Relaxed structures: amorphous SiO2/HfO2 with an oxide layer of 50% Po and 50% Y

Each slab has the added oxide between SiO2 below and HfO2 above. Learned potentials melted, quenched and relaxed it. DFT then relaxed only its middle, for up to 12 steps.

A slab (Hf24O110Po4Si24Y4), relaxed in r2SCAN:
166
Lattice="10.5 0 0 0 10.5 0 0 0 30" pbc="T T F"
O 3.003 5.303 5.462
O 2.218 7.992 5.495
O 0.328 6.162 5.694
O 0.389 10.054 5.732
O 3.007 0.001 6.024
O 3.948 2.685 6.015
Si 1.937 6.441 6
O 8.006 0.011 6.153
O 5.602 4.932 6.242
O 9.13 8.247 6.221
Si 4.059 4.326 6.307
Si 1.809 9.397 6.257
O 8.254 5.712 6.459
Si 9.46 9.825 6.516
Si 9.542 6.713 6.573
Si 3.913 1.186 6.734
O 5.473 0.71 6.89
Si 6.841 5.403 7.239
Si 6.946 0.243 7.396
O 2.064 6.485 7.625
O 3.537 4.511 7.788
O 1.465 8.93 7.82
O 9.767 10.467 8.006
O 6.519 6.773 8.062
O 10.076 6.903 8.099
O 3.166 1.264 8.179
O 7.665 1.368 8.347
O 7.048 4.171 8.294
O 6.835 9.361 8.266
Si 1.074 7.456 8.46
Si 9.141 1.09 9.022
Si 6.793 7.977 9.121
O 10.055 2.446 9.257
Si 3.027 4.514 9.327
O 1.404 4.358 9.419
Si 3.322 1.537 9.777
Si 7.69 4.228 9.825
O 9.29 4.675 9.883
O 3.664 3.138 10.009
O 5.456 8.282 9.955
Si 0.075 3.712 10.079
O 1.321 7.342 10.059
O 7.998 7.686 10.148
O 3.431 5.876 10.179
O 4.529 0.535 10.251
O 8.691 0.342 10.366
O 2.003 1.211 10.693
O 7.469 2.887 10.65
O 6.955 5.414 10.688
O 3.253 8.809 10.69
Si 4.719 9.485 10.742
Si 2.774 7.258 10.82
Si 7.777 6.63 11.399
O 0.508 3.159 11.58
Si 8.711 0.39 11.958
Si 1.037 1.633 11.957
O 9.15 6.217 12.096
O 5.548 9.63 12.123
O 10.267 0.679 12.242
O 2.798 7.136 12.448
Po 6.258 2.886 12.494
O 6.777 7.297 12.5
O 8.254 9.428 12.473
O 7.71 1.365 12.838
Si 6.775 8.861 12.893
O 1.783 1.454 13.384
Po 0.253 6.227 13.433
O 7.161 4.3 13.471
Si 3.016 7.909 13.925
O 2.787 9.528 13.861
O 5.513 2.116 14.278
O 10.351 4.436 14.357
O 6.6 9.195 14.434
Si 2.004 0.286 14.598
O 1.778 7.191 14.733
O 4.338 7.486 14.722
O 9.51 6.944 14.778
O 2.754 4.067 15.139
Y 7.151 0.799 15.189
Y 8.062 5.237 15.203
O 0.643 10.177 15.278
O 2.725 1.236 15.667
O 8.91 2.336 15.67
Po 1.022 3.293 15.662
Y 4.441 2.539 16.137
O 6.914 6.722 16.081
Hf 5.789 8.302 16.139
O 5.257 10.437 16.404
Y 2.89 6.331 16.593
Po 10.277 8.703 16.603
O 8.093 10.025 16.677
O 6.641 2.384 16.807
O 0.954 4.827 17.028
Si 8.21 2.694 17.079
O 8.392 4.321 17.275
O 4.323 4.548 17.254
O 4.091 8.13 17.264
O 1.347 7.809 17.387
Hf 4.491 9.996 18.228
O 8.851 1.83 18.349
O 6.373 8.815 18.301
O 3.124 0.942 18.461
O 9.741 9.311 18.57
Hf 7.846 10.235 18.641
O 9.62 6.51 18.734
O 6.175 6.319 18.81
O 6.037 0.763 18.9
O 2.68 5.947 18.918
Hf 4.646 4.96 19.145
Hf 0.698 5.086 19.066
Hf 7.927 5.294 19.078
O 1.202 3.19 19.453
O 6.528 3.863 19.515
O 9.429 4.156 19.917
O 4.116 3.273 20.037
O 4.279 8.754 19.966
Hf 2.633 1.839 20.149
Hf 9.754 2.233 20.249
Hf 6.16 7.777 20.209
Hf 9.778 7.926 20.247
Hf 5.957 2.112 20.337
Hf 2.648 7.558 20.314
O 7.918 8.937 20.319
O 1.095 8.72 20.358
O 7.943 1.282 20.707
O 0.816 1.057 20.779
O 0.872 6.223 20.756
O 4.468 6.311 20.785
O 7.868 6.408 20.775
O 4.362 0.937 20.879
O 2.643 2.26 22.424
O 6.14 2.261 22.42
O 9.641 2.262 22.421
O 2.644 7.508 22.407
O 6.147 7.511 22.406
O 9.65 7.508 22.405
O 2.647 4.979 22.607
O 6.145 4.982 22.599
O 9.645 4.981 22.605
O 2.645 10.233 22.611
O 6.144 10.235 22.615
O 9.646 10.235 22.609
Hf 0.895 0.849 22.903
Hf 4.394 0.85 22.907
Hf 7.896 0.85 22.904
Hf 0.897 6.096 22.887
Hf 4.396 6.097 22.886
Hf 7.896 6.099 22.885
Hf 2.646 3.513 24.005
Hf 6.144 3.517 24
Hf 9.643 3.514 24.003
Hf 2.645 8.757 23.995
Hf 6.146 8.759 23.997
Hf 9.647 8.758 23.993
O 0.891 2.215 24.378
O 4.396 2.218 24.381
O 7.893 2.22 24.376
O 0.895 4.658 24.421
O 4.396 4.663 24.421
O 7.892 4.664 24.419
O 0.895 7.46 24.363
O 4.399 7.465 24.358
O 7.898 7.466 24.358
O 0.895 9.902 24.425
O 4.392 9.906 24.43
O 7.898 9.906 24.425

A slab (Hf24O110Po4Si24Y4), relaxed in r2SCAN:
166
Lattice="10.5 0 0 0 10.5 0 0 0 29" pbc="T T F"
O 7.656 1.917 5.245
O 2.867 2.865 5.209
O 5.545 3.432 5.176
O 0.218 3.483 5.171
O 0.972 0.906 5.308
O 0.403 8.743 5.365
O 8.999 10.304 5.364
O 10.279 6.094 5.482
O 8.203 4.44 5.58
Si 1.363 2.436 5.698
Si 7.058 3.302 5.793
Si 9.795 4.607 5.932
O 2.228 7.192 5.894
Si 0.024 10.211 5.886
Si 7.805 0.562 6.109
Si 4.264 2.882 6.055
Si 0.621 7.326 6.105
O 6.435 10.212 6.105
O 4.045 9.175 6.355
O 4.459 1.349 6.584
Si 3.308 7.849 6.903
Si 5.028 10.358 6.888
O 4.31 6.599 7.193
O 1.403 2.57 7.32
O 4.238 3.925 7.313
O 6.815 3.069 7.364
O 10.083 4.404 7.543
O 0.079 10.281 7.523
O 8.265 0.832 7.654
O 2.075 5.135 7.724
O 0.199 7.421 7.689
Si 3.682 5.298 7.946
Si 1.043 3.939 8.119
O 2.537 8.238 8.292
O 5.268 10.115 8.467
Si 9.358 0.05 8.576
O 6.454 5.192 8.737
Si 6.753 3.596 8.873
Si 1.177 7.561 9.014
O 6.028 7.707 9.232
O 8.467 9.358 9.221
O 3.775 5.231 9.549
O 8.445 6.79 9.591
Si 5.323 9.036 9.588
O 1.32 3.831 9.697
O 9.882 1.023 9.794
O 5.844 2.531 9.771
Si 6.884 6.37 9.764
O 7.956 3.517 10.014
O 0.197 8.435 9.969
O 1.565 6.386 10.068
Si 9.087 8.186 10.181
Si 2.355 4.954 10.39
O 4.686 9.386 10.933
Si 6.961 2.611 11.026
O 6.402 6.12 11.248
O 7.851 1.287 11.422
Si 9.519 1.303 11.376
O 8.684 8.258 11.709
O 2.776 4.398 11.79
O 2.243 9.797 11.828
O 9.972 2.664 12.133
O 10.189 0.09 12.218
O 6.226 3.346 12.244
Si 3.811 9.936 12.271
O 4.249 0.933 12.551
O 8.51 4.765 12.828
Si 0.971 9.803 12.858
Y 3.984 3.076 12.983
Hf 6.599 5.357 13.049
Y 9.542 6.868 13.244
Si 9.774 3.838 13.269
O 0.426 4.995 13.274
O 4.274 8.82 13.345
O 0.613 8.332 13.367
Po 7.247 9.513 13.623
O 4.746 5.152 13.749
O 7.296 7.081 13.838
O 1.489 0.061 14.198
O 7.154 0.943 14.285
O 2.267 2.585 14.469
O 9.722 3.4 14.847
O 8.671 9.003 14.876
O 5.18 2.891 15.004
Si 2.247 1.128 15.16
Y 1.233 4.628 15.326
O 5.955 9.421 15.331
O 2.109 6.754 15.356
O 3.767 0.478 15.487
O 7.103 4.905 15.491
O 9.81 6.651 15.531
Po 4.083 8.463 15.463
Hf 5.744 1.156 15.66
Hf 5.026 4.812 15.71
O 5.274 6.901 15.902
Po 0.672 8.081 15.941
Y 7.579 7.228 16.178
O 3.141 4.303 16.385
O 1.638 0.924 16.646
Po 8.526 3.785 16.956
O 6.974 1.254 17.245
O 10.447 4.558 17.281
O 9.76 9.091 17.559
O 4.258 9.249 17.593
O 4.594 1.962 17.686
O 5.23 4.867 17.747
O 9.54 1.711 17.785
O 7.121 8.725 17.813
O 1.194 7.448 17.883
Hf 3.174 0.488 17.981
O 7.92 5.663 17.98
Hf 8.388 10.484 18.057
Hf 3.443 3.864 18.303
O 2.251 2.322 18.794
O 7.314 3.351 19.023
O 2.27 5.195 19.075
Hf 5.678 8.948 19.142
O 1.693 10.311 19.134
Hf 0.416 1.708 19.243
Hf 6.01 1.823 19.222
Hf 0.377 5.362 19.159
Hf 0.402 8.76 19.206
Hf 6.359 5.206 19.292
O 7.061 0.092 19.563
O 5.318 7.025 19.625
O 4.513 0.176 19.707
O 9.728 10.495 19.746
O 4.831 3.572 19.826
O 10.155 3.555 19.773
O 9.946 7.036 19.819
O 0.636 1.797 21.406
O 5.885 1.796 21.404
O 0.638 5.298 21.407
O 5.888 5.298 21.406
O 0.637 8.796 21.405
O 5.887 8.796 21.407
O 3.358 1.795 21.6
O 8.609 1.794 21.599
O 3.358 5.293 21.601
O 8.609 5.294 21.601
O 3.359 8.792 21.601
O 8.608 8.794 21.601
Hf 4.472 0.044 21.889
Hf 9.722 0.044 21.888
Hf 4.472 3.543 21.889
Hf 9.724 3.543 21.889
Hf 4.473 7.044 21.89
Hf 9.723 7.045 21.89
Hf 1.886 1.792 22.989
Hf 7.136 1.792 22.989
Hf 1.887 5.292 22.992
Hf 7.137 5.292 22.991
Hf 1.887 8.791 22.991
Hf 7.137 8.792 22.99
O 0.591 0.046 23.363
O 3.032 0.042 23.412
O 5.84 0.048 23.362
O 8.282 0.042 23.412
O 0.59 3.546 23.363
O 3.032 3.542 23.415
O 5.841 3.546 23.361
O 8.283 3.542 23.414
O 0.59 7.048 23.366
O 3.031 7.04 23.414
O 5.84 7.046 23.365
O 8.281 7.042 23.413

A slab (Hf24O110Po4Si24Y4), relaxed in r2SCAN:
166
Lattice="10.5 0 0 0 10.5 0 0 0 29" pbc="T T F"
O 1.528 5.65 5.206
O 10.086 7.745 5.305
O 4.692 8.739 5.346
O 2.357 2.89 5.407
O 7.409 8.107 5.393
O 2.846 0.21 5.454
O 0.362 1.265 5.481
O 3.949 4.829 5.83
O 2.122 8.178 5.825
Si 0.961 7.053 5.887
O 8.904 10.155 5.875
Si 1.901 1.433 5.969
Si 2.369 4.428 5.96
Si 8.849 8.543 6.026
O 8.444 2.309 6.106
O 6.804 4.389 6.119
Si 3.306 9.261 6.053
Si 5.981 8.136 6.157
Si 9.491 1.085 6.326
Si 5.364 5.053 6.6
O 5.612 6.641 6.64
Si 8.04 3.655 6.93
O 9.398 4.539 7.181
O 1.598 4.3 7.416
O 0.579 6.617 7.404
O 6.166 9.104 7.465
O 1.927 1.31 7.602
O 8.875 8.168 7.6
O 3.611 9.394 7.652
O 9.86 1.13 7.913
Si 0.256 5.11 7.92
O 5.057 4.369 8.031
O 7.438 3.297 8.407
Si 4.966 9.235 8.543
Si 0.757 1.27 8.718
Si 6.124 3.922 9.171
Si 8.815 8.358 9.188
O 5.201 0.033 9.491
O 0.025 5.077 9.528
O 4.893 7.919 9.481
O 0.967 10.364 9.504
O 8.447 9.887 9.629
O 10.289 8.029 9.795
O 0.751 2.334 9.91
O 7.698 7.438 9.873
O 2.451 8.296 9.969
O 5.388 2.856 10.108
O 6.511 5.185 10.086
Si 1.036 8.953 10.242
Si 3.838 7.953 10.727
Si 7.282 6.298 10.957
Si 5.266 0.037 11.102
Si 10.14 5.04 11.109
Si 8.392 10.337 11.173
O 9.393 1.068 11.438
Si 0.168 2.108 11.428
O 8.703 5.683 11.463
O 3.66 6.713 11.636
O 4.402 9.26 11.626
O 6.828 10.497 11.616
Si 5.224 2.85 11.737
O 9.979 3.536 11.718
O 4.621 1.292 11.886
O 0.951 9.186 11.858
O 0.738 5.758 12.05
O 8.84 9.065 12.128
O 6.751 3.023 12.264
O 6.428 6.754 12.251
O 4.199 3.845 12.392
O 1.341 1.795 12.489
Si 10.268 8.992 12.964
Y 4.388 5.721 13.293
Po 2.593 0.502 13.56
Si 0.668 6.109 13.649
O 10.441 7.588 13.719
Po 6.754 8.675 13.819
Po 7.858 3.573 13.915
O 10.284 10.257 13.903
O 2.2 6.149 14.227
O 6.239 4.782 14.435
O 3.817 1.616 14.641
O 10.299 5.121 14.572
O 4.969 9.25 14.602
O 7.229 1.941 14.744
O 7.973 9.759 15.049
O 1.607 0.425 15.32
O 7.145 7.331 15.406
O 10.046 2.369 15.641
O 4.483 6.588 15.566
Hf 9.971 0.394 15.801
O 1.882 3.991 16.049
O 8.203 4.415 16.157
Y 6.018 1.191 16.293
Hf 2.557 5.937 16.28
Hf 10.342 4.142 16.421
Po 6.468 5.544 16.381
Y 2.62 1.987 16.531
Hf 4.404 8.591 16.551
O 2.46 8.004 16.659
O 4.762 2.973 16.85
O 9.921 9.081 16.773
Hf 7.948 8.722 16.944
O 6.145 9.588 16.987
O 8.124 0.683 17.317
O 0.729 5.907 17.332
O 3.815 0.005 17.364
O 0.8 0.72 17.644
O 7.801 6.732 17.726
O 3.779 5.216 17.79
Y 1.107 8.896 18.219
O 4.913 7.672 18.252
O 0.284 3.38 18.46
Hf 4.538 3.491 18.75
O 5.805 1.823 18.909
O 2.979 2.192 18.949
O 7.932 8.975 18.994
Hf 7.576 0.458 19.232
Hf 4.123 0.425 19.312
Hf 0.729 5.723 19.345
O 2.192 7.285 19.324
O 10.137 7.568 19.314
Hf 0.716 1.633 19.363
Hf 3.962 6.441 19.433
Hf 8.31 7.025 19.605
O 9.511 0.545 19.804
O 5.565 4.94 19.792
O 2.256 10.287 19.844
O 9.314 5.228 19.919
O 2.494 4.827 19.956
O 5.807 10.053 19.968
O 0.634 1.022 21.53
O 4.135 1.021 21.532
O 7.637 1.024 21.531
O 0.637 6.271 21.529
O 4.136 6.271 21.527
O 7.636 6.273 21.529
O 0.64 3.745 21.725
O 4.138 3.744 21.726
O 7.638 3.746 21.725
O 0.642 8.996 21.727
O 4.138 8.995 21.727
O 7.638 8.997 21.726
Hf 2.389 4.859 22.013
Hf 5.888 4.86 22.013
Hf 9.389 4.86 22.012
Hf 2.391 10.11 22.017
Hf 5.888 10.11 22.016
Hf 9.39 10.11 22.014
Hf 0.639 2.273 23.114
Hf 4.138 2.274 23.116
Hf 7.639 2.274 23.114
Hf 0.639 7.523 23.113
Hf 4.138 7.522 23.114
Hf 7.637 7.524 23.113
O 2.386 0.982 23.486
O 5.888 0.981 23.486
O 9.389 0.978 23.486
O 2.389 3.423 23.543
O 5.889 3.422 23.54
O 9.389 3.419 23.537
O 2.39 6.231 23.483
O 5.887 6.23 23.483
O 9.387 6.228 23.484
O 2.389 8.672 23.545
O 5.888 8.671 23.542
O 9.389 8.668 23.537

A slab (Hf24O110Po4Si24Y4), relaxed in r2SCAN:
166
Lattice="10.5 0 0 0 10.5 0 0 0 30" pbc="T T F"
O 2.196 9.582 5.459
O 3.457 1.497 5.599
O 4.907 9.695 5.618
O 2.229 6.995 5.744
O 3.56 4.339 5.842
O 10.252 8.343 5.975
Si 3.481 10.419 6.03
Si 1.383 8.343 6.178
O 7.583 8.795 6.229
Si 3.714 2.834 6.529
Si 2.72 5.62 6.508
O 10.402 2.577 6.739
Si 6.082 9.27 6.694
O 9.355 0.16 6.815
O 1.267 4.969 6.829
Si 9.071 9.065 6.886
O 5.261 2.635 7.049
O 6.335 0.138 7.51
Si 0.986 3.529 7.503
Si 9.438 1.567 7.595
O 2.467 2.821 7.625
O 5.471 8.047 7.558
O 7.912 2.169 7.748
O 3.37 10.364 7.67
O 3.667 6.087 7.755
O 1.453 8.596 7.784
Si 6.341 1.71 7.865
O 9.073 8.654 8.474
Si 4.519 7.212 8.567
Si 2.511 9.425 8.688
O 0.241 3.894 8.876
O 10.253 1.353 8.989
O 9.43 6.233 9.215
O 3.45 8.221 9.278
O 6.145 2.171 9.482
O 5.178 6.277 9.632
Si 8.804 7.615 9.716
O 1.856 10.443 9.767
Si 0.01 5.19 9.852
O 7.311 7.262 10.146
Si 0.532 0.769 10.259
O 1.535 5.649 10.273
Po 2.834 3.952 10.686
O 6.93 4.588 10.656
Si 6.814 2.942 10.82
Si 6.303 6.094 10.756
O 0.649 2.195 11.041
O 8.384 2.439 11.042
O 9.55 7.979 11.081
O 9.882 4.564 11.211
O 10.283 10.358 11.317
O 4.398 4.688 11.399
Si 9.786 2.992 11.623
O 5.995 2.554 12.146
O 5.939 6.752 12.205
Si 10.206 8.986 12.173
O 2.054 3.846 12.534
O 1.117 8.324 12.588
O 3.395 6.708 12.981
O 6.747 0.382 13.143
O 10.075 2.918 13.205
Po 1.465 6.403 13.362
Si 4.936 6.783 13.499
O 9.291 9.263 13.456
Si 6.083 1.84 13.651
Si 1.136 3.131 13.718
Po 7.215 9.113 13.907
O 4.563 1.494 14.165
O 1.673 1.726 14.248
O 5.08 8.171 14.366
O 5.522 5.6 14.469
O 6.979 2.622 14.708
O 1.186 4.407 14.705
O 0.87 7.079 15.163
O 2.386 9.33 15.254
Hf 3.145 0.84 15.388
O 7.511 9.762 15.7
O 3.424 6.288 15.803
Po 9.999 0.733 16.009
Si 4.905 5.739 15.978
Si 1.216 8.443 16.021
O 9.681 2.803 16.304
O 10.342 9.12 16.403
O 4.593 10.205 16.408
Hf 4.02 8.303 16.489
Y 7.672 3.676 16.615
O 3.344 2.37 16.72
O 5.242 4.339 16.702
Y 0.452 4.544 16.769
O 9.094 5.443 16.789
O 1.342 0.985 16.904
O 5.598 6.949 16.863
O 2.159 7.964 17.275
O 5.973 2.064 17.363
Si 4.684 2.974 17.413
O 8.776 0.667 17.649
Y 6.539 10.491 17.56
O 0.823 5.733 18.621
Y 9.14 6.79 18.58
O 4.317 8.507 18.627
O 0.491 3.212 18.733
O 7.189 5.578 18.692
O 7.373 8.361 18.727
Hf 2.209 1.939 18.791
O 7.937 3.093 18.795
O 3.962 3.298 18.823
O 3.925 5.973 18.974
Hf 5.759 6.902 19.127
O 0.394 8.22 19.063
O 3.403 0.551 19.34
Hf 9.444 1.865 19.279
Hf 2.183 7.102 19.255
O 0.767 0.778 19.605
O 6.039 0.061 19.784
O 9.256 5.453 20.348
Hf 4.252 9.667 20.339
O 8.977 0.223 20.361
Hf 7.432 4.318 20.368
Hf 0.548 4.508 20.43
Hf 4.06 4.471 20.51
Hf 7.513 9.372 20.495
Hf 0.287 9.532 20.464
O 5.76 5.625 20.716
O 2.251 3.054 20.751
O 2.182 5.707 20.797
O 2.338 8.589 20.763
O 5.738 3.154 20.943
O 5.751 8.215 20.895
O 9.352 2.985 20.958
O 9.193 8.245 20.958
O 0.506 4.222 22.57
O 4.005 4.22 22.571
O 7.507 4.222 22.57
O 0.506 9.47 22.552
O 4.002 9.469 22.552
O 7.504 9.47 22.554
O 0.507 1.699 22.761
O 4.01 1.696 22.76
O 7.509 1.698 22.762
O 0.506 6.943 22.753
O 4.007 6.944 22.755
O 7.507 6.943 22.753
Hf 2.257 8.061 23.037
Hf 5.757 8.06 23.036
Hf 9.257 8.059 23.037
Hf 2.259 2.813 23.056
Hf 5.758 2.812 23.057
Hf 9.257 2.814 23.056
Hf 0.508 0.224 24.14
Hf 4.008 0.222 24.139
Hf 7.509 0.224 24.141
Hf 0.506 5.48 24.149
Hf 4.006 5.481 24.15
Hf 7.506 5.48 24.151
O 2.255 4.188 24.525
O 5.757 4.189 24.525
O 9.255 4.188 24.526
O 2.258 9.435 24.505
O 5.755 9.435 24.503
O 9.26 9.433 24.504
O 2.258 1.374 24.576
O 5.76 1.373 24.579
O 9.258 1.372 24.578
O 2.256 6.63 24.57
O 5.756 6.63 24.572
O 9.256 6.629 24.571

A slab (Hf24O110Po4Si24Y4), relaxed in r2SCAN:
166
Lattice="10.5 0 0 0 10.5 0 0 0 30" pbc="T T F"
O 2.8 1.732 5.456
O 3.78 4.45 5.549
O 2.109 9.531 5.689
O 5.702 6.305 5.804
O 2.849 6.98 5.881
Si 3.501 2.99 6.238
Si 4.111 5.93 6.2
O 8.087 7.658 6.275
Si 2.239 0.499 6.387
Si 1.842 8.138 6.53
O 0.204 7.961 6.587
O 4.866 2.257 6.729
O 8.111 5.045 6.677
Si 7.133 6.383 6.676
O 0.777 1.049 6.814
O 9.102 10.183 6.792
Si 9.228 8.556 7.044
O 8.94 2.442 7.101
Si 9.775 1.052 7.401
O 2.535 3.349 7.503
O 3.264 0.193 7.668
Si 8.142 3.76 7.702
O 4.159 5.885 7.824
O 6.579 3.515 7.98
O 2.259 8.384 8.099
Si 5.511 2.351 8.203
O 6.653 6.576 8.219
O 4.837 8.443 8.233
O 8.918 8.432 8.635
Si 3.508 9.333 8.562
Si 5.133 6.892 8.667
O 6.283 1.079 8.848
O 9.939 0.973 9.021
Si 2.794 3.078 9.072
O 8.663 4.085 9.213
O 4.367 2.756 9.272
O 1.948 1.609 9.584
O 2.048 4.135 9.99
Si 0.636 0.826 10.092
Si 9.289 9.119 10.059
O 3.675 9.652 10.13
Si 6.903 0.883 10.345
O 5.07 6.644 10.254
O 0.336 9.716 10.314
O 8.012 10.167 10.391
Si 8.012 3.821 10.688
O 7.632 2.237 10.825
O 6.612 4.609 10.865
O 9.108 8.003 11.195
O 5.645 0.519 11.301
O 0.202 1.536 11.527
Si 5.835 5.887 11.468
Si 4.515 9.845 11.539
Y 0.833 3.882 11.757
O 9.121 4.271 11.765
O 5.341 8.635 12.184
O 6.99 6.674 12.343
O 4.731 5.438 12.543
O 3.273 10.222 12.535
Po 7.703 8.633 12.611
O 2.592 3.785 12.784
Si 10.29 1.088 13.105
O 8.822 0.446 13.354
O 1.877 8.003 13.362
Si 3.665 4.669 13.49
Si 2.232 9.578 13.566
O 0.846 10.431 13.553
O 0.512 5.689 13.687
O 0.022 2.487 13.858
Po 8.862 5.65 13.892
O 9.024 7.672 13.952
O 4.521 3.673 14.437
O 3.046 5.913 14.371
Si 1.611 6.735 14.399
O 5.356 0.861 14.477
Po 5.374 7.559 14.825
O 6.818 8.975 14.782
Si 5.236 2.339 14.995
Y 7.505 0.636 15.113
O 6.811 2.773 15.115
O 6.775 6.115 15.141
O 2.782 9.698 15.113
O 9.149 4.752 15.744
O 1.263 7.287 15.88
Y 0.238 3.053 15.993
O 2.247 3.968 16.212
Y 7.044 4.387 16.523
Po 1.244 9.613 16.451
O 8.84 1.6 16.592
O 4.601 2.392 16.558
O 4.904 7.771 16.726
O 1.498 1.206 16.752
Si 3.669 3.789 16.894
O 4.838 4.921 17.076
O 2.346 8.859 17.97
O 6.852 2.975 18.327
O 10.421 2.983 18.311
O 6.773 0.445 18.435
O 3.308 3.224 18.422
O 7.048 5.621 18.433
Hf 5.232 6.81 18.421
O 10.18 8.241 18.416
O 6.981 8.104 18.497
O 10.353 0.433 18.632
Hf 8.622 1.654 18.606
O 10.305 5.723 18.561
O 3.39 0.667 18.672
O 3.236 6.128 18.686
Hf 1.418 7.014 18.741
Hf 1.564 1.693 18.806
Hf 5.135 1.72 18.799
Hf 8.616 7.007 18.982
O 4.828 8.403 19.712
Hf 6.785 9.543 19.947
Hf 6.862 4.252 20.023
Hf 10.364 4.268 19.99
Hf 3.322 4.521 20.043
Hf 3.241 9.605 19.963
O 8.623 3.131 20.121
Hf 10.283 9.54 20.063
O 5.092 3.132 20.219
O 1.618 3.186 20.238
O 1.561 8.339 20.274
O 8.502 0.383 20.387
O 5.165 5.655 20.371
O 8.573 8.377 20.429
O 1.551 0.413 20.473
O 5.132 0.373 20.462
O 8.56 5.645 20.511
O 1.531 5.686 20.463
O 3.322 4.51 22.128
O 6.822 4.509 22.13
O 10.321 4.511 22.132
O 3.322 9.758 22.129
O 6.821 9.759 22.13
O 10.32 9.761 22.128
O 3.322 1.786 22.325
O 6.822 1.787 22.326
O 10.321 1.787 22.326
O 3.322 7.037 22.326
O 6.823 7.036 22.326
O 10.323 7.038 22.322
Hf 1.571 0.674 22.611
Hf 5.072 0.673 22.613
Hf 8.57 0.675 22.613
Hf 1.571 5.924 22.614
Hf 5.072 5.924 22.614
Hf 8.572 5.924 22.613
Hf 3.322 3.26 23.712
Hf 6.822 3.261 23.714
Hf 10.322 3.26 23.714
Hf 3.322 8.51 23.713
Hf 6.823 8.509 23.713
Hf 10.322 8.509 23.712
O 1.571 2.113 24.136
O 5.072 2.114 24.138
O 8.572 2.115 24.138
O 1.575 4.554 24.086
O 5.068 4.555 24.087
O 8.569 4.556 24.088
O 1.571 7.364 24.138
O 5.073 7.364 24.138
O 8.574 7.363 24.138
O 1.57 9.805 24.084
O 5.071 9.804 24.086
O 8.57 9.804 24.086
